Relaxed surfaces of TbNiGe2 (Cmcm)

Miller indices refer to the conventional cell with roughly a = 4.1 Å, b = 16.4 Å, c = 4.0 Å. A slab's termination, or an adsorbate's site, needn't be the most stable one. Unless it was free, the lattice is the bulk crystal's, which may come from another functional.

A (131) slab with N added as an adsorbate (12 Ge, 1 N, 6 Ni and 6 Tb atoms), relaxed in RPBE with the first 13 atoms held:
25
Lattice="5.9385 0 0 1.5702 9.5285 0 0 0 22.1349" pbc="T T F"
Ni 5.115 4.26 6.804
Ge 0.817 2.57 7.027
Ge 3.414 2.632 7.048
Ge 6.812 8.3 6.95
Ge 4.996 6.555 7.12
Tb 2.07 5.451 7.212
Tb 3.7 9.351 7.534
Ni 5.044 0.962 7.803
Ni 2.122 3.014 9.185
Tb 5.089 4.096 9.548
Ge 3.773 6.973 9.462
Ge 0.559 1.295 9.798
Ge 3.695 1.297 9.837
Tb 6.66 8.039 10.022
Ge 2.013 5.163 10.094
Ni 3.719 9.098 10.417
Ni 5.111 1.485 11.828
Ge 6.532 5.689 12.128
Tb 2.202 2.863 12.228
Tb 3.608 6.451 12.522
Ge 2.446 9.442 12.532
Ge 4.946 9.505 12.643
Ni 6.648 7.9 12.811
Ge 5.206 3.528 13.031
N 3.562 4.342 13.253

A (131) slab with N added as an adsorbate (12 Ge, 1 N, 6 Ni and 6 Tb atoms), relaxed in RPBE with the first 13 atoms held:
25
Lattice="5.9385 0 0 1.5702 9.5285 0 0 0 22.1349" pbc="T T F"
Ni 5.115 4.26 6.804
Ge 0.817 2.57 7.027
Ge 3.414 2.632 7.048
Ge 6.812 8.3 6.95
Ge 4.996 6.555 7.12
Tb 2.07 5.451 7.212
Tb 3.7 9.351 7.534
Ni 5.044 0.962 7.803
Ni 2.122 3.014 9.185
Tb 5.089 4.096 9.548
Ge 3.773 6.973 9.462
Ge 0.559 1.295 9.798
Ge 3.695 1.297 9.837
Tb 6.663 8.011 10.091
Ge 2.074 5.121 10.151
Ni 3.736 9.111 10.463
Ni 5.062 1.643 11.817
Tb 2.086 2.743 12.108
Ge 6.783 5.542 12.402
Ge 2.302 9.499 12.411
Tb 3.755 6.705 12.564
Ge 4.982 3.82 12.693
Ni 6.691 7.813 12.94
Ge 3.357 0.232 12.969
N 5.039 8.067 13.721

A (131) slab (12 Ge, 6 Ni and 6 Tb atoms), relaxed in RPBE with the first 13 atoms held:
24
Lattice="5.9385 0 0 1.5702 9.5285 0 0 0 22.1349" pbc="T T F"
Ni 5.115 4.26 6.804
Ge 0.817 2.57 7.027
Ge 3.414 2.632 7.048
Ge 6.812 8.3 6.95
Ge 4.996 6.555 7.12
Tb 2.07 5.451 7.212
Tb 3.7 9.351 7.534
Ni 5.044 0.962 7.803
Ni 2.122 3.014 9.185
Tb 5.089 4.096 9.548
Ge 3.773 6.973 9.462
Ge 0.559 1.295 9.798
Ge 3.695 1.297 9.837
Tb 6.674 8.023 10.085
Ge 2.055 5.144 10.172
Ni 3.701 9.107 10.449
Ni 5.15 1.627 11.834
Tb 2.121 2.767 12.099
Tb 3.752 6.671 12.421
Ge 6.754 5.572 12.501
Ge 3.436 0.026 12.613
Ge 2.413 9.488 12.592
Ge 4.952 3.816 12.687
Ni 6.647 7.864 12.829
